Relaxed point defects in Sc2C3N6 (R-3c)

Each is one defect in a periodic cell, named by the atoms that it adds and removes. Nearby atoms may have rearranged, and its site needn't be the most stable one. Unless it was free, the lattice is the bulk crystal's, which may come from another functional.

One interstitial Ag atom (AgC6N12Sc4, net moment 1 μB), relaxed in r2SCAN with the lattice free:
23
Lattice="2.9563 5.125 -0.0038 0.0054 -10.2532 0.0093 0.0061 -17.0798 -9.7495" pbc="T T T"
N 0.574 -22.133 -8.521
N 1.143 -19.05 -8.522
N 1.142 -14.975 -8.527
C 0.929 -18.869 -7.338
C 1.103 -15.258 -7.344
C 0.845 -11.777 -7.349
N 1.095 -11.651 -6.152
N 0.706 -18.721 -6.137
N 1.096 -15.532 -6.145
Sc 2.931 -11.886 -4.946
Ag 2.936 -8.469 -4.902
Sc 2.928 -5.052 -4.868
N 1.809 -10.41 -3.659
N 1.808 -6.531 -3.663
N 2.195 -3.342 -3.671
C 2.051 -10.289 -2.46
C 1.793 -6.808 -2.465
C 1.966 -3.197 -2.471
N 1.747 -7.096 -1.284
N 1.747 -3.019 -1.288
N 2.315 0.064 -1.286
Sc 2.918 1.776 -0.057
Sc 2.923 -1.64 -0.006

One interstitial Na atom (C18N36NaSc12, net moment 1 μB), relaxed in r2SCAN with the lattice free:
67
Lattice="0.0014 3.4321 -9.6682 8.9252 5.1517 0.0001 -17.8478 -20.6115 -0.0043" pbc="T T T"
Sc -8.926 -8.577 -9.667
Sc 2.971 1.724 -9.643
N -13.675 -14.079 -8.431
N -11.321 -12.024 -8.433
N -7.733 -9.94 -8.448
N -8.351 -6.863 -8.449
N -4.755 -4.793 -8.439
N -1.773 -3.786 -8.449
N -1.786 0.359 -8.436
N 1.189 1.367 -8.441
N 3.554 3.443 -8.433
C -11.044 -11.926 -7.251
C -7.765 -10.271 -7.276
C -8.046 -6.727 -7.278
C -4.785 -5.137 -7.267
C -2.044 -3.589 -7.277
C -1.839 0.074 -7.254
C 0.906 1.568 -7.271
C 3.868 3.591 -7.264
C -13.899 -13.889 -7.25
N -10.793 -11.799 -6.057
N -7.752 -10.603 -6.101
N -5.206 -8.582 -6.055
N -4.767 -5.483 -6.098
N -2.337 -3.43 -6.103
N 1.162 -1.399 -6.103
N -1.857 -0.202 -6.058
N 0.597 1.728 -6.101
N 4.16 3.784 -6.095
Na -11.902 -13.732 -4.86
Sc -8.907 -12.004 -4.908
Sc -5.975 -6.853 -4.902
Sc -2.977 -1.732 -4.905
Sc -5.971 -10.308 -4.811
Sc -2.978 -5.121 -4.81
Sc 0.019 0 -4.813
N -13.011 -15.665 -3.662
N -9.672 -13.731 -3.664
N -4.098 -6.651 -3.657
N -7.126 -11.71 -3.618
N -10.115 -10.636 -3.62
N -6.553 -8.581 -3.613
N -3.619 -3.423 -3.612
N -1.189 -1.37 -3.617
N 1.808 -0.302 -3.612
C -12.76 -15.539 -2.468
C -9.904 -13.575 -2.469
C -4.117 -6.927 -2.461
C -0.898 -5.292 -2.451
C -7.113 -12.041 -2.443
C -6.862 -8.42 -2.443
C -1.17 -1.716 -2.448
C 2.09 -0.126 -2.437
C 5.013 1.888 -2.438
N -12.482 -15.44 -1.286
N -10.128 -13.385 -1.288
N -7.145 -12.373 -1.271
N -7.145 -8.22 -1.274
N -4.17 -7.211 -1.279
N -0.584 -5.144 -1.281
N -1.201 -2.059 -1.276
N 2.395 0.011 -1.265
N 4.742 2.085 -1.266
Sc -0.001 -3.424 -0.071
Sc -11.898 -17.168 -0.013
Sc -2.981 -8.577 -0.038
Sc 2.97 1.725 -0.047

One interstitial Fe atom (C18FeN36Sc12, net moment 2 μB), relaxed in r2SCAN with the lattice free:
67
Lattice="-0.0005 -10.2 -0.0007 -8.8338 5.0996 0.0018 17.6694 -6.7998 -9.6954" pbc="T T T"
Sc 8.823 -8.499 -9.661
Sc 14.71 -8.506 -9.681
Sc 11.76 -13.602 -9.647
N 12.366 -11.903 -8.432
N 9.993 -9.866 -8.44
N 7.058 -8.847 -8.438
N 12.942 -8.83 -8.418
N 9.409 -6.802 -8.442
N 15.3 -6.808 -8.42
N 7.047 -4.767 -8.423
N 12.943 -4.766 -8.431
N 9.993 -3.737 -8.435
C 12.653 -11.772 -7.254
C 9.959 -10.172 -7.26
C 6.806 -8.658 -7.259
C 9.696 -6.679 -7.263
C 12.907 -5.084 -7.252
C 9.734 -3.55 -7.258
C 12.815 -8.654 -7.222
C 6.958 -4.966 -7.227
C 6.684 -1.686 -7.222
N 9.964 -10.476 -6.079
N 6.535 -8.506 -6.08
N 4.087 -6.503 -6.075
N 9.96 -6.523 -6.082
N 9.451 -3.399 -6.082
N 4.082 -0.304 -6.075
N 6.883 -11.842 -6.009
N 6.895 -5.159 -6.012
N 3.847 -3.407 -6.005
Sc 8.807 -11.904 -4.886
Sc 5.88 -6.787 -4.888
Sc 2.938 -1.715 -4.881
Sc 5.869 -10.217 -4.793
Sc 2.942 -5.1 -4.795
Fe 5.875 -3.402 -4.84
Sc -0.021 0.01 -4.797
N 4.867 -5.162 -3.672
N 4.854 -1.646 -3.668
N -0.931 1.702 -3.674
N 5.214 -8.498 -3.601
N 1.786 -6.528 -3.602
N -1.172 -5.402 -3.605
N 2.298 -3.405 -3.599
N -1.166 -1.401 -3.603
N 1.79 -0.282 -3.598
C -1.066 -8.35 -2.459
C -4.042 -6.939 -2.452
C -3.768 -0.019 -2.457
C 2.054 -10.325 -2.418
C 1.791 -6.832 -2.421
C -0.904 -5.233 -2.428
C 2.015 -3.255 -2.423
C -3.891 -3.247 -2.42
C -1.157 -1.721 -2.428
N -1.193 -8.175 -1.263
N -4.131 -7.138 -1.256
N -3.55 0.003 -1.26
N 1.756 -7.139 -1.241
N -6.494 -5.103 -1.237
N -0.617 -5.102 -1.249
N -4.142 -3.058 -1.241
N 1.757 -3.067 -1.245
N -1.193 -2.038 -1.249
Sc -5.908 -3.406 -0.018
Sc -0.011 -3.403 -0.034
Sc -2.96 1.701 0.001

One interstitial O atom (C18N36OSc12), relaxed in r2SCAN with the lattice free:
67
Lattice="-0.0516 3.4168 -9.6718 8.9491 5.1322 0.0508 -17.8719 -20.5743 -0.1229" pbc="T T T"
Sc -8.922 -8.584 -9.698
Sc -2.957 -5.081 -9.659
Sc -5.977 -3.441 -9.669
Sc 5.988 6.777 -9.509
N -13.725 -14.089 -8.561
N -11.333 -12.008 -8.496
N -7.741 -9.965 -8.514
N -8.334 -6.862 -8.494
N -1.776 0.284 -8.465
N -4.762 -4.773 -8.428
N -1.762 -3.767 -8.421
N 1.174 1.336 -8.43
N 3.527 3.417 -8.434
C -14.078 -13.864 -7.412
C -11.025 -11.855 -7.323
C -7.769 -10.311 -7.343
C -8.034 -6.699 -7.322
C -4.787 -5.132 -7.261
C -1.779 -0.093 -7.299
C 0.869 1.535 -7.265
C -2.062 -3.582 -7.247
C 3.801 3.476 -7.242
N -10.745 -11.659 -6.154
N -7.744 -10.654 -6.174
N -5.505 -8.556 -6.221
N -4.759 -5.493 -6.098
N -2.387 -3.44 -6.086
N 1.191 -1.358 -6.101
N -1.728 -0.466 -6.15
N 0.537 1.692 -6.101
N 4.054 3.569 -6.057
Sc -8.947 -12.02 -4.966
Sc -14.881 -15.449 -4.937
Sc -5.982 -6.873 -4.937
Sc -2.978 -5.169 -4.792
Sc -0.023 -0.022 -4.789
Sc 5.893 3.44 -4.849
O -12.78 -15.205 -4.501
N -7.215 -11.665 -3.676
N -9.517 -13.734 -3.647
N -10.144 -10.665 -3.648
N -6.519 -8.604 -3.647
N -4.203 -6.538 -3.612
N -3.544 -3.468 -3.594
N -1.282 -1.333 -3.577
N 1.757 -0.397 -3.584
N -13.345 -16.045 -3.453
C -9.825 -13.579 -2.478
C -7.141 -12.02 -2.513
C -9.825 -10.458 -2.49
C -6.822 -8.437 -2.478
C -4.136 -6.881 -2.444
C -1.198 -1.684 -2.413
C 2.087 -0.189 -2.427
C 5.116 1.834 -2.373
C -12.952 -15.673 -2.305
N -10.109 -13.385 -1.305
N -7.11 -12.367 -1.342
N -7.1 -8.228 -1.308
N -4.121 -7.221 -1.27
N -0.531 -5.163 -1.279
N 2.444 -0.027 -1.272
N -12.574 -15.401 -1.222
N -1.166 -2.028 -1.241
N 4.843 2.066 -1.205
Sc 0.057 -3.442 -0.082
Sc 3.013 1.701 -0.059

One interstitial Al atom (AlC18N36Sc12, net moment 1 μB), relaxed in r2SCAN with the lattice free:
67
Lattice="0.0345 3.3408 -9.5483 -8.7864 5.0867 0.0582 17.6056 0.0571 -0.0427" pbc="T T T"
Sc 2.991 5.032 -9.53
Sc -0.046 6.801 -9.512
Sc 5.888 6.644 -9.436
Sc 3.042 8.307 -9.224
N 9.629 3.509 -8.52
N 9.799 6.387 -8.476
N 15.307 3.344 -8.367
N 7.21 5.186 -8.446
N 12.739 5.171 -8.431
N 1.123 5.395 -8.361
N 4.076 6.508 -8.379
N 3.473 3.248 -8.278
N -1.823 6.475 -8.306
C 3.488 7.159 -7.359
C 9.793 3.613 -7.294
C 7.09 4.961 -7.252
C 9.584 6.648 -7.299
C 15.579 3.548 -7.196
C 12.805 5.037 -7.202
C 1.116 5.094 -7.181
C 3.791 3.452 -7.117
C -2.036 6.661 -7.118
N 9.916 3.765 -6.104
N 7.009 4.754 -6.054
N 3.415 6.837 -6.091
N 9.365 6.859 -6.119
N -1.772 3.736 -5.985
N 4.084 3.686 -5.961
N 1.157 4.793 -6.001
N -4.701 4.877 -5.96
N -2.27 6.81 -5.934
Sc 11.756 3.399 -4.899
Sc 0.03 3.406 -4.825
Sc 5.879 3.411 -4.782
Sc 8.783 5.138 -4.792
Sc 2.977 5.232 -4.844
Sc -2.906 5.093 -4.686
N -0.602 1.692 -3.6
N 10.563 4.812 -3.616
N 5.281 1.701 -3.548
N 11.127 1.754 -3.491
N -4.083 3.67 -3.549
N 1.793 3.735 -3.497
N 7.649 3.783 -3.51
N -1.119 4.77 -3.483
N 4.723 4.837 -3.498
C -0.895 1.845 -2.43
C 5.003 1.793 -2.366
C -4.109 3.356 -2.374
C 7.758 3.409 -2.35
C -6.796 4.951 -2.397
C 10.835 1.738 -2.318
C 1.882 3.571 -2.307
C 4.821 4.956 -2.298
C -0.889 5.051 -2.319
N -1.171 2.039 -1.257
N 4.745 1.917 -1.184
N -4.182 3.034 -1.199
N 7.804 3.05 -1.186
N -6.534 5.11 -1.213
N 10.577 1.74 -1.106
N 1.954 3.419 -1.075
N 4.921 5.058 -1.068
N -0.645 5.272 -1.142
Al 8.777 1.723 -0.107
Sc 14.665 1.743 -0.08
Sc 11.632 3.454 -0.003

One interstitial F atom (C18FN36Sc12, net moment 1 μB), relaxed in r2SCAN with the lattice free:
67
Lattice="-0.0028 -3.4343 9.6606 -8.8914 -5.1848 -0.0093 17.7924 -0.0169 -0.0117" pbc="T T T"
Sc 8.922 -1.758 0.043
Sc 2.989 -1.77 0.074
N 13.005 -2.003 1.08
N -5.294 -5.17 1.226
N 6.563 -5.227 1.24
N 10.112 -3.192 1.184
N -1.795 -3.119 1.24
N 7.144 -2.121 1.245
N 0.591 -5.21 1.251
N 4.179 -3.152 1.269
N 1.192 -2.115 1.258
C 12.433 -1.718 2.112
C 0.906 -5.005 2.414
C 6.877 -5.043 2.406
C -4.976 -4.935 2.381
C -1.78 -3.454 2.415
C 4.176 -3.512 2.434
C 10.098 -3.54 2.358
C 0.918 -1.894 2.425
C 6.838 -1.895 2.404
N 11.83 -1.519 3.149
N -4.679 -4.654 3.532
N 10.152 -3.865 3.529
N 1.213 -4.761 3.568
N 7.165 -4.812 3.569
N 4.223 -3.873 3.598
N -1.719 -3.796 3.583
N 0.621 -1.716 3.594
N 6.505 -1.714 3.564
Sc 3.069 -5.274 4.811
Sc -2.944 -5.172 4.764
Sc 8.954 -5.182 4.763
Sc 0.049 -3.429 4.885
Sc 5.978 -3.443 4.885
Sc 11.932 -3.348 4.881
F 13.299 -1.765 4.859
N 2.118 -6.913 6.044
N -3.464 -6.896 6.064
N 8.385 -6.905 6.077
N -1.167 -4.803 6.068
N 10.729 -4.788 6.054
N 1.835 -3.843 6.057
N 7.767 -3.823 6.068
N 4.738 -4.647 6.194
N 13.592 -4.03 6.161
C -3.791 -6.766 7.231
C 1.955 -6.752 7.236
C 8.045 -6.751 7.238
C -1.126 -5.167 7.229
C 10.739 -5.164 7.212
C 2.094 -3.656 7.229
C 8.043 -3.623 7.238
C 4.781 -5.089 7.324
C 13.914 -3.717 7.286
N -4.092 -6.585 8.4
N 1.804 -6.557 8.438
N 7.735 -6.555 8.402
N -1.138 -5.529 8.396
N 10.696 -5.548 8.373
N 2.38 -3.51 8.408
N 8.341 -3.466 8.411
N 14.264 -3.463 8.432
N 4.762 -5.529 8.466
Sc -5.936 -6.977 9.504
Sc 0.025 -6.93 9.611
Sc 5.952 -6.925 9.608
Sc -2.88 -5.15 9.653

One interstitial B atom (BC18N36Sc12, net moment 1 μB), relaxed in r2SCAN with the lattice free:
67
Lattice="-0.0868 3.3833 -9.7299 -8.9335 5.0846 -0.0787 17.9384 0.1279 0.209" pbc="T T T"
Sc -6.101 6.825 -9.675
Sc 5.942 6.823 -9.58
N 9.56 3.33 -8.906
N -1.924 6.449 -8.568
N 3.386 3.502 -8.371
N 7.132 5.449 -8.363
N 4.163 6.482 -8.357
N 15.428 3.484 -8.321
N 13.048 5.578 -8.255
N 1.228 6.022 -8.28
N 10.053 6.503 -8.34
B 1.089 7.549 -8.022
C -2.169 6.667 -7.392
C 3.807 3.629 -7.229
C 15.787 3.652 -7.166
C 7.169 5.135 -7.185
C 1.189 5.35 -7.219
C 3.951 6.684 -7.171
C 9.835 6.682 -7.157
C 13.055 5.226 -7.087
C 10.096 3.029 -6.588
N -1.816 3.74 -6.222
N 1.223 4.774 -6.177
N -2.437 6.833 -6.21
N 4.184 3.801 -6.081
N 7.237 4.824 -6.004
N 3.686 6.849 -5.989
N 9.6 6.843 -5.969
N 13.114 4.876 -5.918
N 10.124 3.742 -5.627
Sc -0.041 3.381 -4.988
Sc 6.001 3.463 -4.858
Sc -3.001 5.134 -4.903
Sc 3.037 5.129 -4.713
Sc 12.037 3.503 -4.619
Sc 8.952 5.213 -4.6
N -1.158 4.852 -3.829
N -0.724 1.772 -3.696
N 1.739 3.726 -3.669
N -4.132 3.784 -3.588
N 5.4 1.743 -3.537
N 7.709 3.831 -3.489
N 4.768 4.759 -3.507
N 11.406 1.751 -3.434
N 10.771 4.913 -3.329
C -0.983 5.071 -2.639
C -1.076 1.864 -2.531
C 1.742 3.339 -2.508
C 5.082 1.908 -2.372
C -4.159 3.447 -2.414
C -6.886 4.995 -2.374
C 11.094 1.96 -2.268
C 7.758 3.505 -2.31
C 5.035 4.979 -2.332
N -0.791 5.246 -1.454
N -1.385 1.992 -1.365
N 1.689 2.965 -1.348
N 4.786 2.118 -1.202
N -4.235 3.102 -1.247
N -6.575 5.16 -1.2
N 5.321 5.154 -1.161
N 10.806 2.213 -1.117
N 7.771 3.183 -1.138
Sc -0.202 3.538 -0.25
Sc 9.009 1.697 0.043
Sc 3.017 1.824 -0.023
Sc 14.854 1.793 0.135

One interstitial Be atom (BeC18N36Sc12, net moment 2 μB), relaxed in r2SCAN with the lattice free:
67
Lattice="0.0197 -3.5193 9.6878 -8.8286 -5.1181 0.0389 17.696 -0.0681 0.0143" pbc="T T T"
Sc 8.909 -1.77 0.038
Sc 2.951 -1.705 0.052
Be 14.072 -0.912 0.399
N 12.977 -1.871 1.146
N 0.755 -5.172 1.224
N -4.925 -5.052 1.185
N -1.821 -3.591 1.209
N 1.166 -2.001 1.249
N 6.935 -1.801 1.159
N 6.328 -5.153 1.293
N 10.058 -3.18 1.255
N 4.129 -3.059 1.269
C 12.717 -1.804 2.349
C 1 -4.993 2.403
C 6.73 -5.013 2.438
C -4.793 -4.916 2.411
C -1.803 -3.636 2.429
C 10.045 -3.485 2.436
C 4.117 -3.408 2.435
C 0.906 -1.834 2.429
C 6.733 -1.712 2.379
N 12.43 -1.767 3.527
N -4.67 -4.761 3.605
N 1.227 -4.778 3.586
N 7.122 -4.797 3.567
N 4.164 -3.769 3.602
N 10.071 -3.794 3.616
N -1.772 -3.695 3.648
N 0.63 -1.699 3.606
N 6.523 -1.674 3.57
Sc 8.88 -5.176 4.814
Sc 2.968 -5.14 4.811
Sc 5.932 -3.407 4.841
Sc -2.891 -5.079 4.93
Sc 11.831 -3.453 4.897
Sc 0.025 -3.425 4.895
N 8.298 -6.852 6.111
N -3.469 -6.821 6.115
N 2.436 -6.848 6.096
N 4.78 -4.787 6.118
N 10.64 -4.816 6.097
N -1.162 -4.723 6.099
N 1.807 -3.794 6.113
N 7.703 -3.777 6.107
N 13.53 -3.872 6.247
C -1.002 -5.176 7.245
C -3.725 -6.962 7.3
C 2.17 -6.799 7.291
C 7.999 -6.789 7.29
C 10.701 -5.202 7.251
C 4.877 -5.037 7.3
C 7.834 -3.664 7.306
C 2.035 -3.649 7.304
C 13.721 -3.783 7.445
N -0.878 -5.61 8.351
N 10.719 -5.582 8.41
N -3.966 -7.124 8.483
N 1.935 -6.729 8.482
N 7.723 -6.69 8.475
N 4.936 -5.295 8.512
N 7.972 -3.58 8.533
N 2.289 -3.531 8.49
N 13.944 -3.665 8.642
Sc -5.829 -6.893 9.623
Sc 5.933 -6.909 9.641
Sc -2.884 -8.639 9.719
Sc 0.052 -6.918 9.659
